Relaxed structures from a DFT study of a regular O atom near the interface of amorphous Al2O3 on amorphous In3GaZn2O8

They can include metastable forms and reference structures, such as a clean host or a free molecule. Learned potentials proposed many of the starting structures, and made any amorphous part.

A reaction's end (Al52Ga10HIn30O158Zn20, charge +1), relaxed in HSE06:
271
Lattice="11 0 0 0 11 0 0 0 26.1985" pbc="T T T"
O 0.335 10.05 0.189
In 8.302 3.543 0.304
O 7.612 9.538 0.26
O 5.574 7.203 0.668
Zn 3.636 0.315 0.752
In 2.467 3.72 0.846
Zn 7.528 0.403 1.149
O 5.897 3.202 1.085
O 9.251 5.111 1.113
Ga 5.765 5.301 1.079
In 3.475 7.469 1.107
In 9.431 9.046 1.069
O 1.316 7.728 1.15
O 3.856 5.206 1.375
In 0.057 6.061 1.413
O 9.006 2.121 1.655
Zn 10.934 2.242 1.658
O 3.279 9.674 1.754
O 3.262 2.01 1.915
Zn 1.327 9.748 1.963
O 0.942 3.795 2.336
O 5.983 0.163 2.368
O 9.459 7.455 2.395
O 8.87 10.496 2.547
O 0.831 0.708 2.642
In 5.357 2.103 2.741
O 6.511 5.644 2.788
Zn 8.45 5.69 2.786
O 3.893 7.226 3.154
Zn 4.159 5.171 3.434
Ga 2.323 1.5 3.498
Zn 8.849 2.693 3.519
O 0.557 6.432 3.588
O 0.23 9.367 3.647
In 4.217 9.393 3.609
Ga 10.268 10.979 3.661
O 7.147 1.961 3.966
O 4.742 3.486 4.137
O 9.414 4.453 4.054
Ga 10.205 7.679 4.114
O 6.107 8.925 4.201
In 7.204 10.699 4.186
O 3.572 0.339 4.264
In 0.625 4.368 4.335
Zn 2.293 7.044 4.303
O 10.025 1.505 4.599
In 6.431 6.906 4.615
O 2.657 5.213 4.816
O 1.778 2.531 4.92
O 8.537 7.141 4.985
O 2.913 8.657 5.223
Zn 1.165 9.436 5.412
O 8.905 10.196 5.481
In 6.29 2.914 5.603
O 6.856 5.008 5.691
O 10.833 8.046 5.894
Zn 4.341 0.51 6.045
O 6.373 0.48 6.016
In 8.959 4.937 6.096
In 3.082 3.879 6.259
O 0.116 4.836 6.299
O 5.128 6.915 6.255
In 9.136 1.071 6.481
Zn 1.163 1.562 6.562
O 4.513 2.396 6.601
O 8.085 2.95 6.759
In 8.905 8.4 6.826
O 1.133 10.631 6.872
Zn 0.368 6.546 7.101
In 3.876 8.242 7.123
Zn 5.84 5.467 7.321
O 10.583 2.066 7.476
O 9.34 6.392 7.64
O 4.317 10.27 7.58
O 2.122 2.795 7.781
O 1.781 7.748 7.866
O 7.186 8.727 7.914
In 6.442 10.745 8.017
O 4.151 4.701 8.08
Ga 0.928 9.455 8.24
O 8.372 0.538 8.389
In 4.01 2.513 8.706
O 10.175 9.11 8.768
O 5.958 1.702 8.936
In 7.767 2.773 8.861
O 6.807 4.819 8.92
In 0.354 2.997 9.123
O 4.39 8 9.199
Zn 8.626 5.581 9.26
O 9.421 3.829 9.722
Zn 2.239 7.507 9.824
In 6.557 8.111 9.822
O 1.835 9.619 9.84
In 3.978 10.061 9.854
O 3.311 1.011 9.956
In 4.776 5.218 10.046
O 6.096 10.133 10.145
In 9.259 0.1 10.203
O 10.905 1.272 10.305
Ga 10.12 8.057 10.338
O 1.777 3.787 10.398
O 8.476 7.194 10.398
O 0.488 6.911 10.628
Zn 1.564 0.437 10.654
O 4.579 3.263 10.709
Zn 5.934 1.659 10.935
O 7.961 1.687 10.888
O 3.179 6.334 11.051
O 5.979 6.513 11.125
O 9.821 9.519 11.511
Ga 2.95 2.855 11.581
In 9.18 2.991 11.905
In 1.377 5.353 11.856
O 3.728 9.535 12.01
Zn 7.824 6.439 12.161
O 2.103 1.372 12.291
In 4.471 7.483 12.293
O 10.819 4.008 12.442
O 7.939 4.576 12.637
O 5.354 1.219 12.696
O 6.212 8.538 12.741
O 2.889 4.177 12.849
Zn 5.515 10.33 12.815
O 10.026 1.42 13.295
Ga 9.913 8.983 13.301
O 8.688 7.602 13.508
Ga 0.845 1.469 13.587
O 0.616 8.407 13.743
In 2.461 9.455 13.653
O 0.857 5.699 14.004
O 3.399 7.537 14.01
Ga 5.911 2.045 14.209
Al 10.947 4.237 14.166
O 5.677 3.889 14.266
Al 7.51 4.229 14.309
Zn 3.85 4.492 14.385
O 7.718 2.429 14.45
O 1.364 10.984 14.548
In 7.126 8.525 14.604
O 0.942 2.905 14.732
O 6.363 10.475 14.686
O 9.424 9.955 14.82
Al 0.741 7.112 14.954
O 9.451 4.495 15.081
In 9.154 1.098 15.205
O 7.283 5.708 15.384
O 3.06 9.396 15.723
O 5.265 1.591 15.935
O 4.054 5.789 15.918
O 10.201 7.277 15.869
Al 3.636 7.648 15.853
Al 8.974 5.986 15.973
O 5.623 7.7 15.958
O 1.918 6.89 16.218
Al 6.162 0.085 16.3
O 3.021 3.546 16.278
Al 9.766 8.987 16.302
Al 1.825 10.553 16.25
Al 5.768 5.881 16.412
Al 1.228 2.661 16.489
O 8.079 8.501 16.623
O 10.392 2.085 16.679
Al 2.387 5.208 16.701
O 7.842 0.431 16.79
O 2.059 1.167 16.876
Al 4.556 2.897 16.947
O 0.29 9.753 16.923
O 0.66 4.33 17.046
O 5.741 4.212 17.241
Al 9.786 3.609 17.378
O 5.505 9.877 17.405
Al 6.54 8.306 17.492
O 8.904 5.197 17.562
O 8.05 2.923 17.827
O 3.848 7.783 17.86
O 6.628 6.444 17.977
Al 7.275 4.494 18.117
O 2.592 10.295 18.221
Al 7.932 1.267 18.336
Al 4.082 9.436 18.333
O 4.214 2.065 18.444
O 2.545 5.328 18.455
Al 2.555 1.168 18.697
Al 0.827 9.655 18.656
O 1.436 2.595 18.819
Al 2.688 6.998 18.925
Al 1.095 4.394 19.069
O 1.313 8.038 19.145
O 6.482 0.661 19.168
O 10.21 3.524 19.179
O 6.826 8.595 19.248
O 10.143 9.126 19.26
O 9.333 0.923 19.366
Al 10.894 1.882 19.543
O 0.045 5.788 19.458
O 0.781 0.226 19.568
Al 7.218 6.869 19.689
Al 5.08 1.602 19.948
O 7.491 4.787 19.879
Al 9.439 5.074 19.949
Al 10.663 7.478 19.903
O 8.925 6.844 20.043
O 4.533 9.423 20.136
Al 6.382 10.058 20.273
Al 9.482 10.39 20.253
O 3.361 0.938 20.392
O 3.407 6.85 20.527
O 1.82 4.337 20.908
O 5.931 6.468 20.87
O 5.891 2.905 20.97
O 7.971 10.258 21.068
O 0.44 1.917 21.287
Al 6.153 4.717 21.293
Al 4.808 7.834 21.268
Al 0.956 0.202 21.45
O 5.577 0.44 21.386
Al 3.806 10.555 21.462
O 9.837 4.648 21.631
Al 2.91 5.555 21.601
O 0.157 7.47 21.615
O 2.108 9.855 21.57
O 10.417 10.415 21.728
O 6.14 8.85 21.975
Al 1.348 3.126 22.097
O 4.354 4.654 22.136
Al 6.496 1.76 22.273
Al 1.707 8.169 22.392
Al 0.091 5.791 22.507
O 3.633 8.219 22.614
Al 7.546 9.598 22.64
O 8.146 2.319 22.72
O 7.16 4.905 22.841
O 1.864 6.317 22.797
O 2.757 2.406 23.005
Al 8.819 4.154 23.002
Al 4.151 3.408 23.338
O 3.987 10.914 23.276
O 1.001 0.416 23.44
O 0.644 4.066 23.364
Al 10.45 9.995 23.414
O 8.963 8.919 23.454
O 7.033 0.097 23.589
O 5.576 2.453 23.678
O 9.766 5.936 23.717
Al 2.644 0.832 23.877
O 0.736 8.807 23.862
Al 8.431 1.361 24.207
Al 4.131 7.875 24.247
Al 6.537 5.798 24.264
O 4.911 6.333 24.26
Al 9.206 7.409 24.4
Al 5.395 10.802 24.367
O 9.806 0.304 24.544
O 9.352 3.457 24.616
O 7.505 7.176 24.85
O 5.359 9.098 24.846
Al 0.085 3.812 24.99
O 3.968 3.751 25.141
H 4.158 4.713 25.182
Al 0.505 0.591 25.337
O 2.796 8.041 25.364
O 2.318 0.647 25.556
O 7.457 1.788 25.63
Al 5.753 2.547 25.57
O 6.629 4.654 25.61
Al 1 8.404 25.622
O 5.033 0.886 25.707
O 10.249 7.729 25.785
O 0.375 2.286 25.904
Al 6.545 8.285 25.895
O 1.008 4.895 26.049
